Relaxed structures: amorphous Zr36La26Si26Hf12 oxide

A learned potential made each cell by melting and quenching, and DFT then relaxed it at 0 K.

A cell of the glass, with its volume free (Hf4La10O67Si9Zr13), relaxed in r2SCAN+rVV10:
103
Lattice="11.1463 0 0 0 11.1463 0 0 0 11.1463" pbc="T T T"
Zr 8.349 10.505 0.019
O 9.687 8.997 0.26
O 8.343 3.321 0.535
O 0.9 4.197 0.521
O 5.49 2.507 0.631
Zr 1.81 6.465 0.582
O 10.783 6.663 0.57
La 5.81 7.474 0.921
O 6.886 9.794 1.212
O 1.422 1.595 1.337
Si 9.776 7.737 1.306
O 3.876 9.156 1.273
La 0.25 10.56 1.443
O 8.323 7.006 1.473
O 3.626 6.203 1.587
O 9.202 0.192 1.778
Si 1.194 3.153 1.759
O 5.855 5.054 1.757
La 3.71 1.174 2.079
Hf 7.02 3.406 2.072
O 1.541 7.655 2.265
O 2.713 3.498 2.358
O 10.292 8.35 2.694
Si 6.578 9.84 2.845
O 0.051 3.269 2.882
Zr 4.091 4.854 3.136
O 5.911 8.383 3.144
O 2.279 10.586 3.143
O 7.56 1.786 3.244
O 5.594 11.08 3.224
O 5.284 3.079 3.293
O 8.055 4.42 3.45
La 3.474 8.358 3.407
O 7.941 9.73 3.694
O 10.203 5.77 3.809
O 10.949 10.903 3.782
Zr 8.957 0.333 3.91
La 7.822 6.782 4.007
Zr 0.378 7.197 3.989
O 2.17 5.824 4.107
Zr 9.889 3.817 4.291
O 4.88 6.374 4.274
Si 1.212 10.448 4.366
Hf 6.027 1.639 4.603
O 3.959 1.346 4.652
O 1.315 8.936 4.909
O 9.75 1.902 4.99
O 9.593 7.756 5.223
O 1.651 0.368 5.541
O 7.363 0.476 5.506
O 3.863 4.305 5.63
Si 3.269 0.491 5.818
O 3.9 10.12 5.828
O 0.168 4.02 5.996
Zr 1.933 5.069 6.041
O 8.893 4.465 6.126
O 0.617 6.677 6.052
O 9.716 10.448 6.185
O 6.097 2.826 6.334
O 6.847 6.12 6.269
Zr 4.812 6.203 6.287
Si 9.422 8.852 6.403
O 7.816 8.962 6.691
La 10.969 1.483 6.895
Zr 10.166 5.855 7.046
O 2.953 6.58 7.017
O 5.134 8.135 6.988
O 3.47 1.232 7.201
Zr 7.294 4.356 7.319
Si 4.539 9.615 7.285
Hf 4.252 3.063 7.363
Zr 7.729 10.938 7.399
O 10.148 8.065 7.644
O 5.751 10.585 7.737
O 2.395 3.78 7.764
O 5.249 4.867 7.943
O 8.835 1.415 8.015
La 1.372 8.143 8.042
O 0.418 10.722 8.249
O 8.565 5.901 8.314
O 3.304 9.57 8.33
O 0.386 5.658 8.542
La 6.983 7.813 8.581
O 7.483 3.621 9.182
O 1.096 1.888 9.265
O 4.953 2.422 9.25
O 8.037 9.864 9.252
O 10.243 3.582 9.523
Zr 1.195 3.972 9.485
Si 0.6 0.374 9.636
Hf 8.808 2.282 9.878
O 5.197 8.493 10.059
O 2.757 5.104 10.258
O 6.744 6.179 10.347
O 10.227 0.578 10.425
O 7.098 1.002 10.362
La 5.021 4.607 10.433
O 2.145 7.906 10.396
Si 5.521 1.482 10.477
Zr 3.564 9.563 10.505
La 8.971 5.375 10.625
O 1.601 10.671 10.607
O 4.475 0.314 10.87

A cell of the glass, with its volume free (Hf5La8O64Si9Zr12), relaxed in r2SCAN+rVV10:
98
Lattice="10.8815 0 0 0 10.8815 0 0 0 10.8815" pbc="T T T"
Zr 8.361 2.709 0.252
O 1.849 2.183 0.466
Si 5.656 3.238 0.525
Hf 0.117 8.062 0.499
Zr 1.139 4.141 0.646
O 10.651 6.011 0.738
O 4.237 2.519 0.872
O 9.54 1.245 0.995
O 2.398 5.492 1.106
O 4.259 7.312 1.113
O 1.791 8.597 1.441
O 6.733 9.282 1.514
O 9.87 3.771 1.563
O 6.822 3.326 1.673
O 3.871 10.525 1.84
Si 9.809 5.344 1.942
O 9.708 8.649 1.916
O 8.491 6.112 2.353
Zr 3.157 1.587 2.456
Si 4.594 6.722 2.589
O 1.625 3.373 2.778
O 6.206 6.9 2.751
O 1.553 0.352 2.922
Hf 7.927 8.104 2.856
La 9.948 0.291 3.037
O 5.337 1.428 3.147
O 4.495 5.141 3.064
Zr 2.441 9.372 3.173
Zr 5.736 10.295 3.218
O 10.791 5.362 3.271
La 6.869 4.762 3.513
O 7.963 10.165 3.512
O 3.647 7.473 3.711
Si 0.552 3.929 3.845
O 10.298 2.763 4.133
O 3.971 10.166 4.325
O 3.44 2.364 4.488
O 7.706 2.437 4.46
O 6.239 8.71 4.478
O 8.63 7.796 4.692
O 1.454 8.814 4.852
Hf 5.714 1.91 5.055
Si 9.022 3.083 5.157
O 8.747 4.67 5.21
La 3.402 5.07 5.159
O 6.443 0.151 5.341
O 1.048 4.552 5.254
O 9.852 10.182 5.404
O 5.559 3.936 5.515
La 10.298 6.569 5.659
Hf 7.824 9.543 5.697
La 4.219 8.568 5.933
O 1.755 0.886 6.012
Si 2.962 1.933 6.029
Zr 0.731 10.087 6.372
O 9.529 2.345 6.53
O 4.368 1.301 6.575
O 2.745 3.4 6.724
O 5.227 6.181 6.888
O 7.068 2.447 7.265
O 2.028 6.256 7.251
O 5.913 9.148 7.331
O 8.12 0.096 7.45
O 8.266 8.218 7.367
Zr 6.032 4.306 7.493
O 0.181 8.145 7.472
Si 8.509 1.681 7.614
O 10.311 5.231 7.574
O 2.51 8.983 7.635
Zr 1.18 4.248 7.986
O 10.631 10.745 7.994
Si 1.661 7.642 8.079
O 7.439 5.585 8.24
Hf 6.342 7.403 8.295
La 5.784 0.545 8.438
O 1.519 2.31 8.594
O 4.789 3.238 8.588
Zr 9.422 9.247 8.707
O 8.938 2.028 9.143
O 4.505 7.34 9.229
Zr 9.296 5.578 9.346
O 3.55 0.526 9.406
O 2.482 4.485 9.63
Zr 3.24 2.433 9.679
O 1.777 7.373 9.7
O 10.837 4.125 9.77
O 9.745 7.491 9.76
La 0.154 1.027 10.006
O 8.189 10.045 10.135
O 7.065 7.723 10.153
O 0.216 9.662 10.248
O 5.586 9.903 10.18
O 6.458 2.202 10.401
Zr 3.712 5.973 10.499
La 3.37 9.323 10.494
O 8.221 4.594 10.601
O 5.22 4.7 10.845
Si 6.926 9.222 10.768

A cell of the glass, with its volume free (Hf4La10O67Si9Zr13), relaxed in r2SCAN+rVV10:
103
Lattice="11.1784 0 0 0 11.1784 0 0 0 11.1784" pbc="T T T"
O 8.418 6.241 0.091
O 9.294 0.053 0.247
O 7.412 2.032 0.261
Zr 5.877 3.32 0.411
O 6.77 10.541 0.691
Si 8.298 10.079 0.84
O 0.064 1.937 0.852
O 3.567 10.037 1.005
O 1.771 6.894 1.122
O 6.564 5.069 1.41
O 4.456 7.146 1.352
O 1.426 4.077 1.643
Si 8.041 5.823 1.638
O 10.451 7.569 1.565
O 0.657 10.393 1.661
Zr 0.298 5.695 1.986
Zr 2.925 8.291 1.97
Si 0.901 2.609 2.055
O 9.28 4.877 2.175
La 5.336 0.158 2.279
O 5.439 2.472 2.27
O 8.671 9.739 2.401
O 2.146 1.653 2.551
O 7.692 7.075 2.595
Hf 10.633 9.167 2.831
Zr 5.196 6.039 2.97
O 11.155 2.826 3.39
O 4 4.596 3.491
O 1.312 8.572 3.498
O 6.102 9.589 3.542
O 3.5 10.058 3.512
Zr 1.735 11.095 3.456
O 3.579 7.337 3.719
O 6.534 4.801 3.982
O 0.783 5.736 3.952
Zr 7.693 8.517 4.075
O 10.99 10.863 4.083
Zr 5.309 3.111 4.333
La 9.148 3.408 4.419
O 6.106 1.115 4.554
O 6.014 7.286 4.551
O 9.674 8.725 4.566
Zr 4.561 8.887 4.811
La 1.876 3.509 5.004
Zr 1.831 7.146 5.049
O 2.056 0.743 5.242
O 8.736 5.493 5.191
O 3.861 2.744 5.528
O 7.794 10.484 5.458
Hf 6.823 5.742 5.841
Zr 9.839 10.616 5.762
Si 6.455 0.214 5.887
O 9.487 1.435 6.048
O 6.513 3.65 6.08
O 2.676 5.506 6.128
O 3.043 8.516 6.116
O 10.702 3.799 6.17
O 5.339 10.193 6.165
O 0.448 7.55 6.373
O 7.805 7.706 6.379
Si 1.772 0.59 6.834
O 5.098 6.507 6.773
La 10.035 5.975 6.95
O 0.315 11.012 6.986
O 6.574 1.12 7.228
Si 3.782 5.722 7.345
O 1.458 2.137 7.352
O 9.562 9.441 7.453
Zr 10.417 2.309 7.637
Si 8.238 8.562 7.719
O 2.769 10.916 7.739
O 7.499 5.242 7.762
Hf 6.647 3.239 8.072
O 4.321 4.375 8.108
La 4.651 8.804 8.214
La 1.16 8.887 8.153
O 3.075 6.805 8.351
O 7.008 9.349 8.387
O 8.458 2.454 8.553
O 10.441 4.236 8.804
O 8.784 7.385 8.799
O 0.211 6.706 9.142
La 3.172 2.503 9.256
O 10.778 1.398 9.471
O 5.525 2.228 9.484
La 6.944 0.313 9.604
O 1.775 4.471 9.608
Zr 7.188 6.198 9.588
Si 0.336 5.139 9.653
O 5.484 7.043 9.719
O 2.868 8.9 9.935
O 4.702 10.735 9.859
O 6.978 4.27 10.016
O 11.128 9.338 10.22
O 2.171 0.321 10.493
La 3.437 6.033 10.58
Si 3.315 10.326 10.591
Zr 10.086 7.639 10.7
La 9.336 2.984 10.816
Hf 0.13 0.099 10.965
O 8.523 8.821 11.043
O 4.032 3.823 11.053
O 10.838 5.323 11.126

A cell of the glass, with its volume free (Hf4La8O64Si9Zr13), relaxed in r2SCAN+rVV10:
98
Lattice="11.067 0 0 0 11.067 0 0 0 11.067" pbc="T T T"
O 3.192 1.076 0.091
O 10.719 6.852 0.16
O 8.961 4.407 0.382
O 4.487 5.037 0.372
Zr 6.98 10.651 0.41
O 5.031 10.031 0.469
O 2.329 3.552 0.73
O 9.209 10.963 0.691
O 2.354 7.065 0.847
La 0.507 5.02 1.446
O 10.289 2.514 1.483
Si 3.589 4.198 1.496
Zr 0.11 0.362 1.627
O 6.613 1.17 1.589
O 0.654 9.411 1.563
La 6.928 3.461 1.747
O 8.346 6.882 1.679
O 7.232 9.317 1.987
O 4.596 3.177 2.199
La 3.932 0.839 2.251
Si 3.055 6.922 2.308
O 4.625 7.309 2.269
O 1.677 1.02 2.607
O 2.937 5.28 2.555
Si 8.1 8.107 2.664
O 11 6.591 3.134
O 10.054 0.537 3.303
O 8.213 2.597 3.351
Zr 0.369 8.534 3.38
O 9.355 8.83 3.39
O 2.442 7.826 3.49
O 0.318 4.08 3.553
La 7.714 0.128 3.719
O 5.163 10.589 3.804
Zr 10.232 2.483 3.876
O 7.111 7.589 3.921
O 7.01 4.966 4.317
La 4.807 8.353 4.438
O 6.068 1.874 4.726
O 0.664 9.944 4.758
Zr 10.663 5.568 4.898
Si 7.398 6.389 5.039
O 9.417 3.865 5.203
Zr 7.455 3.254 5.357
O 8.942 6.526 5.491
O 3.374 10.034 5.499
O 8.756 1.378 5.58
Hf 4.977 0.473 5.696
O 0.441 2.032 5.694
O 0.609 7.1 5.801
O 3.098 1.403 5.882
Zr 1.39 0.077 6.039
O 6.58 10.374 6.034
O 6.366 6.651 6.25
O 3.628 4.304 6.501
O 0.437 4.638 6.565
O 3.78 7.824 6.694
Si 9.46 1.095 6.996
Si 0.29 3.097 6.974
Si 3.326 9.324 7.001
O 10.559 10.982 7.18
La 2.418 5.998 7.272
O 5.4 1.785 7.424
Hf 3.532 2.635 7.422
O 7.367 3.562 7.353
O 1.814 9.665 7.444
La 10.37 8.096 7.482
O 7.988 8.529 7.514
O 10.019 2.479 7.688
O 4.476 10.282 7.716
O 8.278 0.65 8.068
O 1.492 2.949 8.052
Zr 6.757 9.995 8.053
Zr 6.937 6.879 8.288
O 2.778 1.042 8.724
Zr 6.974 2.276 8.781
O 8.907 6.457 8.802
O 4.939 5.794 8.941
O 1.122 7.118 8.885
O 5.78 8.443 8.887
O 3.62 3.537 9.392
O 6.035 0.487 9.635
O 10.735 9.328 9.605
Zr 3.954 10.842 9.818
Zr 9.699 11.006 9.839
Si 4.828 4.501 9.89
O 7.97 9.878 9.85
Hf 1.847 2.297 10.117
O 6.169 3.585 10.126
O 2.953 9.102 10.072
O 8.729 2.102 10.225
O 0.098 3.541 10.337
O 6.9 6.651 10.432
Zr 1.087 8.205 10.528
O 0.399 0.884 10.608
Hf 8.83 6.322 10.825
La 4.817 7.652 10.927
Si 9.811 3.012 11.049

A cell of the glass, with its volume free (Hf4La10O65Si9Zr12), relaxed in r2SCAN+rVV10:
100
Lattice="11.068 0 0 0 11.068 0 0 0 11.068" pbc="T T T"
O 0.027 7.13 0.194
O 1.106 4.676 0.257
O 5.951 9.873 0.298
O 9.178 3.919 0.452
O 4.041 5.587 0.646
La 5.892 7.047 0.768
Si 0.596 5.905 1.124
Zr 1.795 10.206 1.059
O 8.271 9.405 1.423
O 1.113 1.048 1.594
La 9.602 0.419 1.693
O 3.441 9.262 1.691
Si 6.772 9.952 1.702
O 0.057 9.644 1.825
O 4.378 1.542 1.967
Si 3.411 5.71 2.136
O 1.883 6.433 2.076
O 10.571 5.594 2.34
O 7.757 6.207 2.315
O 6.985 0.36 2.379
Zr 8.608 4.284 2.362
O 6.767 3.401 2.451
La 9.78 7.944 2.475
O 9.499 2.476 2.702
O 6.046 8.932 2.743
O 4.437 6.792 2.85
O 3.112 4.37 3.008
Zr 5.855 1.882 3.302
La 2.332 1.905 3.464
Zr 4.053 9.225 3.582
O 2.392 10.482 3.801
O 0.536 3.193 3.932
O 9.484 0.277 4.175
La 6.551 6.59 4.28
O 8.372 8.195 4.363
La 1.312 5.274 4.474
O 5.19 10.851 4.502
O 8.664 4.138 4.557
Zr 10.002 2.187 4.659
O 4.353 2.144 4.802
O 10.991 8.524 4.802
O 2.61 8.122 4.938
O 7.373 1.956 4.998
O 6.074 4.338 5.122
La 7.588 10.393 5.081
O 5.101 8.157 5.298
Hf 1.34 9.834 5.447
O 0.755 0.834 5.528
Si 7.455 3.544 5.494
O 3.713 5.829 5.49
Si 3.765 7.403 5.853
O 2.325 3.552 6.037
O 10.72 5.945 6.038
Zr 9.546 7.596 5.962
Zr 4.317 3.902 6.213
Hf 4.538 0.611 6.332
O 7.806 6.546 6.326
O 10.576 3.247 6.444
O 3.048 10.309 6.523
O 8.805 9.373 6.842
Zr 1.148 2.177 7.091
O 5.376 2.328 7.12
O 7.694 3.636 7.078
O 6.198 10.908 7.228
O 3.669 7.524 7.446
O 1.069 9.148 7.617
O 2.932 1.34 7.741
O 9.091 1.261 7.729
Hf 10.641 4.855 7.766
O 4.673 4.809 7.945
Zr 7.112 1.883 8.212
La 6.76 5.885 8.22
O 9.775 7.508 8.24
Si 8.88 8.878 8.387
O 0.93 6.134 8.506
O 0.409 0.767 8.574
O 0.927 3.57 8.623
Zr 2.17 10.636 8.602
O 9.137 4.854 9.032
Si 3.878 8.03 8.969
O 7.429 8.533 8.977
O 4.102 9.64 8.996
Si 9.676 0.462 9.063
O 9.898 9.838 9.21
Hf 0.54 7.94 9.327
Zr 6.197 10.182 9.342
O 7.894 0.168 9.43
La 2.903 5.122 9.533
O 5.531 1.06 9.553
O 5.168 7.285 9.566
O 7.275 3.157 9.746
O 2.583 7.556 9.784
Si 8.241 4.337 10.297
O 1.245 9.627 10.261
O 9.937 1.167 10.52
O 2.732 0.46 10.591
O 3.221 3.094 10.557
O 7.25 5.605 10.583
La 0.822 2.442 10.734
Zr 4.28 1.596 10.992

A cell of the glass, with its volume free (Hf4La8O64Si9Zr13), relaxed in r2SCAN+rVV10:
98
Lattice="10.9067 0 0 0 10.9067 0 0 0 10.9067" pbc="T T T"
La 0.293 6.342 0.168
Zr 1.123 1.041 0.546
O 5.145 6.143 0.789
O 8.603 4.124 0.901
O 2.437 5.272 0.947
Hf 9.006 10.009 0.948
Si 4.147 1.679 1.002
O 4.662 8.825 1.009
O 2.976 0.515 1.193
O 5.473 0.858 1.301
O 2.127 8.172 1.404
Zr 7.034 5.36 1.502
O 8.57 1 1.558
O 0.071 10.607 1.559
O 7.146 7.448 1.706
Zr 9.747 2.849 1.878
Zr 3.67 6.97 1.944
O 0.958 2.444 2.037
O 3.769 2.957 1.997
O 10.889 4.727 2.235
O 10.611 7.117 2.298
Zr 2.01 4.176 2.572
O 8.832 9.613 2.921
O 5.77 4.869 2.972
O 8.475 5.592 3.112
Si 10.036 5.974 3.329
La 0.353 9.097 3.338
La 4.455 10.489 3.396
O 2.749 5.957 3.502
O 4.549 7.946 3.467
O 6.325 1.544 3.558
Zr 8.024 0.545 3.682
O 9.182 2.389 3.721
Zr 5.454 3.219 4.006
La 7.156 7.754 3.965
O 2.198 10.4 4.201
O 6.599 9.992 4.359
O 9.777 7.337 4.549
O 10.717 5.08 4.591
O 3.925 1.946 4.853
O 2.009 3.683 4.86
O 6.915 3.702 5.276
Zr 3.619 7.472 5.268
Si 1.017 4.803 5.61
O 4.177 9.371 5.554
O 0.074 10.533 5.589
O 8.461 0.751 5.679
O 4.454 4.252 5.714
Si 3.296 3.091 5.809
O 5.486 6.906 5.768
Si 1.685 10.205 5.756
O 1.643 8.518 5.879
La 8.991 3.075 6.012
O 7.996 6.206 5.997
O 1.948 5.996 6.122
Si 9.238 7.233 6.121
O 8.602 8.732 6.354
Zr 6.273 5.174 6.551
O 0.257 3.955 6.758
La 6.022 10.044 6.789
O 2.32 0.045 7.034
O 10.375 6.751 7.145
Zr 9.443 10.492 7.084
O 2.784 2.862 7.319
O 3.422 7.62 7.454
Hf 1.312 7.345 7.628
O 5.11 1.151 7.794
O 7.592 4.236 7.792
O 10.201 1.717 8.038
O 10.856 9.231 8.06
O 7.792 10.763 8.15
O 5.082 5.661 8.256
Si 4.652 7.236 8.411
Hf 3.256 1.075 8.464
O 5.946 8.206 8.519
Zr 0.78 3.679 8.693
O 1.702 5.427 8.887
Si 9.601 1.508 9.539
O 4.076 10.39 9.497
O 8.175 2.229 9.644
O 10.111 4.599 9.568
O 1.387 8.032 9.595
O 1.83 2.195 9.661
Hf 8.031 4.388 9.733
Si 0.184 9.354 9.665
La 6.34 0.815 9.946
O 4.018 7.388 9.915
O 9.829 10.829 9.927
O 1.418 10.386 10.069
La 4.137 4.566 10.205
O 4.229 2.138 10.334
O 7.542 6.278 10.339
Zr 3.078 9.126 10.649
O 6.298 3.974 10.747
O 10.436 2.238 10.762
Zr 6.248 7.908 10.806
O 10.158 8.574 10.774
O 7.275 9.65 10.898
